Relaxed point defects in Zr2Sc2Ru2Mn3Ni3 (P-6m2)

Each is one defect in a periodic cell, named by the atoms that it adds and removes. Nearby atoms may have rearranged, and its site needn't be the most stable one. Unless it was free, the lattice is the bulk crystal's, which may come from another functional.

One Sc vacancy (Mn12Ni12Ru8Sc7Zr8, net moment 0.1 μB), relaxed in r2SCAN:
47
Lattice="2.5082 4.2893 -8.3606 -2.5082 -4.2893 -8.3606 -5.0164 8.5786 0" pbc="T T T"
Ru -0.038 -0.045 -14.607
Ru -2.509 4.281 -14.619
Ni -1.289 -0.739 -12.507
Ni -0.097 1.429 -12.534
Ni -3.764 3.563 -12.532
Ni -1.25 3.561 -12.542
Ni -2.505 5.724 -12.539
Ni -3.8 7.778 -12.532
Sc -2.517 1.431 -11.067
Sc -5.014 5.713 -11.08
Sc -0.001 5.725 -11.072
Ru -2.49 4.283 -10.458
Ru -5.004 8.57 -10.456
Zr -5.083 2.839 -9.991
Zr 0.063 2.833 -10.008
Zr -2.504 7.236 -10.016
Zr -2.513 -1.404 -9.927
Mn -1.254 0.742 -8.356
Mn -2.509 2.795 -8.357
Mn -6.277 5.031 -8.421
Mn -3.756 5.049 -8.448
Mn -1.259 5.072 -8.359
Mn -5.012 7.076 -8.383
Mn -3.762 0.777 -8.311
Mn 1.258 5.047 -8.337
Mn 0.002 7.081 -8.312
Mn -3.764 9.327 -8.331
Mn -1.244 9.36 -8.278
Mn -2.505 11.361 -8.35
Zr -0.002 2.869 -6.726
Zr -2.346 -1.518 -6.639
Zr -5.014 3.058 -6.626
Zr -2.67 7.066 -6.64
Ru -2.469 4.251 -6.253
Ru 0.003 0.025 -6.239
Sc -2.534 1.413 -5.641
Sc -0.005 5.749 -5.631
Sc -2.484 9.996 -5.638
Ni -1.314 -0.652 -4.176
Ni -0.004 1.459 -4.15
Ni -3.717 3.494 -4.168
Ni -2.414 5.718 -4.159
Ni -3.704 7.926 -4.166
Ni -1.226 3.552 -4.142
Sc -5.015 5.721 -3.424
Ru -0.015 -0.013 -2.1
Ru -2.525 4.272 -2.06

One Zr vacancy (Mn12Ni12Ru8Sc8Zr7, net moment 0.9 μB), relaxed in r2SCAN:
47
Lattice="2.5082 4.2893 -8.3606 -2.5082 -4.2893 -8.3606 -5.0164 8.5786 0" pbc="T T T"
Ru -2.627 4.341 -14.68
Ru -5.021 8.463 -14.698
Sc -2.142 1.644 -14.175
Ni -1.279 -0.715 -12.585
Ni -3.785 3.561 -12.569
Ni -2.512 5.735 -12.571
Ni -3.75 7.857 -12.584
Ni -0.002 1.444 -12.541
Ni -1.255 3.562 -12.524
Sc -2.562 1.431 -11.227
Sc -5.012 5.722 -11.122
Ru -0.016 -0.008 -10.512
Ru -2.517 4.291 -10.487
Zr -2.521 -1.39 -10.066
Zr -5.016 2.892 -10.003
Zr -0.012 2.9 -10.045
Zr -2.509 7.168 -9.996
Mn -1.222 0.802 -8.464
Mn -3.752 9.353 -8.455
Mn -3.802 0.792 -8.446
Mn -2.516 2.781 -8.383
Mn -6.26 5.023 -8.424
Mn -3.766 5.035 -8.378
Mn -1.265 5.039 -8.393
Mn 1.232 5.023 -8.441
Mn -4.994 7.095 -8.416
Mn -0.036 7.089 -8.431
Mn -1.272 9.349 -8.439
Mn -2.511 11.359 -8.429
Zr -4.972 2.886 -6.709
Zr -0.055 2.888 -6.719
Zr -2.512 7.115 -6.725
Ru -2.514 4.263 -6.289
Ru -4.911 8.632 -6.327
Sc -2.508 0.926 -5.848
Sc -5.381 5.931 -5.796
Sc -2.519 10.022 -5.673
Ni -1.262 -0.727 -4.16
Ni -0.007 1.451 -4.213
Ni -3.782 3.569 -4.241
Ni -1.241 3.573 -4.24
Ni -2.517 5.733 -4.242
Ni -3.753 7.852 -4.208
Sc -2.525 1.488 -2.879
Sc -4.974 5.697 -2.854
Ru -2.501 4.285 -2.151
Ru -0.002 0.019 -2.136

One Mn vacancy (Mn11Ni12Ru8Sc8Zr8, net moment 1.9 μB), relaxed in r2SCAN:
47
Lattice="2.5082 4.2893 -8.3606 -2.5082 -4.2893 -8.3606 -5.0164 8.5786 0" pbc="T T T"
Ru -2.527 4.291 -14.624
Ru -5.001 8.589 -14.625
Ni -1.29 -0.71 -12.566
Ni -3.802 3.572 -12.553
Ni -0.024 1.455 -12.53
Ni -1.277 3.577 -12.513
Ni -2.535 5.736 -12.536
Ni -3.77 7.861 -12.535
Sc -5.032 5.729 -11.159
Sc -2.523 1.425 -11.087
Sc -0.022 5.743 -11.096
Sc -2.543 10.016 -11.052
Ru -0.023 0 -10.459
Ru -2.547 4.271 -10.429
Zr -2.507 -1.417 -9.981
Zr -5.035 2.841 -10.035
Zr -0.033 2.9 -9.978
Zr -2.53 7.182 -10.003
Mn -3.778 0.753 -8.361
Mn -1.287 0.771 -8.361
Mn -2.615 2.855 -8.361
Mn -6.134 5.008 -8.361
Mn -1.389 5.065 -8.361
Mn 1.25 5.054 -8.361
Mn -4.986 7.065 -8.361
Mn -0.038 7.071 -8.361
Mn -3.777 9.34 -8.361
Mn -1.283 9.326 -8.361
Mn -2.494 11.384 -8.361
Zr -2.507 -1.417 -6.74
Zr -5.035 2.841 -6.686
Zr -0.033 2.9 -6.743
Zr -2.53 7.182 -6.718
Ru -0.023 0 -6.262
Ru -2.547 4.271 -6.292
Sc -2.543 10.016 -5.669
Sc -2.523 1.425 -5.634
Sc -5.032 5.729 -5.562
Sc -0.022 5.743 -5.625
Ni -1.29 -0.71 -4.155
Ni -0.024 1.455 -4.191
Ni -3.802 3.572 -4.168
Ni -1.277 3.577 -4.208
Ni -2.535 5.736 -4.185
Ni -3.77 7.861 -4.186
Ru -2.527 4.291 -2.097
Ru -5.001 8.589 -2.096

One Ni vacancy (Mn12Ni11Ru8Sc8Zr8), relaxed in r2SCAN:
47
Lattice="2.5082 4.2893 -8.3606 -2.5082 -4.2893 -8.3606 -5.0164 8.5786 0" pbc="T T T"
Ru 0.002 0.021 -14.567
Ru -2.495 4.27 -14.615
Ni -1.258 -0.746 -12.541
Ni -3.767 3.554 -12.541
Ni -1.218 3.577 -12.541
Ni -2.508 5.727 -12.541
Ni -3.755 7.832 -12.541
Sc -2.53 1.421 -11.066
Sc -5.016 5.701 -11.082
Sc 0.003 5.713 -11.077
Sc -2.485 10.008 -11.06
Ru 0.002 0.021 -10.514
Ru -2.495 4.27 -10.467
Zr -2.515 -1.41 -9.965
Zr -5.02 2.882 -9.95
Zr 0.005 2.877 -9.958
Zr -2.499 7.173 -9.971
Mn -3.755 0.748 -8.364
Mn -1.262 0.75 -8.382
Mn -2.509 2.788 -8.359
Mn -6.26 5.045 -8.352
Mn -3.766 5.04 -8.37
Mn -1.246 5.037 -8.357
Mn -5.012 7.098 -8.402
Mn -0.001 7.078 -8.361
Mn -3.752 9.334 -8.369
Mn -1.258 9.33 -8.351
Mn 1.246 5.04 -8.338
Mn -2.504 11.387 -8.319
Zr -2.503 -1.412 -6.762
Zr -0.007 2.879 -6.756
Zr -2.511 7.171 -6.771
Zr -5.008 2.884 -6.75
Ru -0.01 -0.01 -6.264
Ru -2.508 4.292 -6.258
Sc -4.992 5.718 -5.661
Sc -0.022 5.71 -5.655
Sc -2.506 1.424 -5.644
Sc -2.508 9.99 -5.639
Ni -1.282 -0.709 -4.18
Ni 0.003 1.438 -4.18
Ni -3.784 3.562 -4.18
Ni -1.231 3.561 -4.18
Ni -2.51 5.736 -4.18
Ni -3.76 7.845 -4.18
Ru -0.01 -0.01 -2.096
Ru -2.508 4.292 -2.102

One Ru vacancy (Mn12Ni12Ru7Sc8Zr8), relaxed in r2SCAN:
47
Lattice="2.5082 4.2893 -8.3606 -2.5082 -4.2893 -8.3606 -5.0164 8.5786 0" pbc="T T T"
Ru -2.523 4.285 -14.63
Ni -0.002 1.432 -12.557
Ni -1.244 3.551 -12.566
Ni -2.518 5.738 -12.558
Ni -1.268 -0.726 -12.542
Ni -3.779 3.567 -12.549
Ni -3.75 7.854 -12.541
Sc -2.532 1.436 -11.097
Sc -5.013 5.692 -11.076
Sc -0.012 5.721 -11.091
Sc -2.487 10.016 -11.097
Ru -2.499 4.295 -10.47
Ru -5.018 8.567 -10.484
Zr -2.509 -1.404 -10.005
Zr -5 2.871 -9.967
Zr -0.02 2.861 -10.023
Zr -2.515 7.17 -9.996
Mn -3.752 0.746 -8.357
Mn -1.266 0.746 -8.368
Mn -2.506 2.792 -8.368
Mn -6.259 5.014 -8.384
Mn -3.777 5.036 -8.36
Mn -1.243 5.038 -8.364
Mn 1.234 5.016 -8.387
Mn -5.028 7.081 -8.36
Mn 0.006 7.075 -8.361
Mn -3.767 9.337 -8.362
Mn -1.254 9.339 -8.353
Mn -2.516 11.354 -8.411
Zr -2.51 -1.358 -6.777
Zr -4.98 2.874 -6.77
Zr -0.038 2.874 -6.786
Zr -2.509 7.163 -6.732
Ru -2.509 4.288 -6.262
Ru -5.005 8.577 -6.273
Sc -2.506 1.43 -5.649
Sc -5.016 5.71 -5.627
Sc -0.003 5.706 -5.627
Sc -2.512 10.039 -5.621
Ni -1.271 -0.737 -4.207
Ni 0.006 1.449 -4.197
Ni -3.786 3.567 -4.191
Ni -1.234 3.566 -4.192
Ni -2.51 5.732 -4.181
Ni -3.747 7.856 -4.189
Ru -0.016 -0.007 -2.105
Ru -2.511 4.271 -2.103
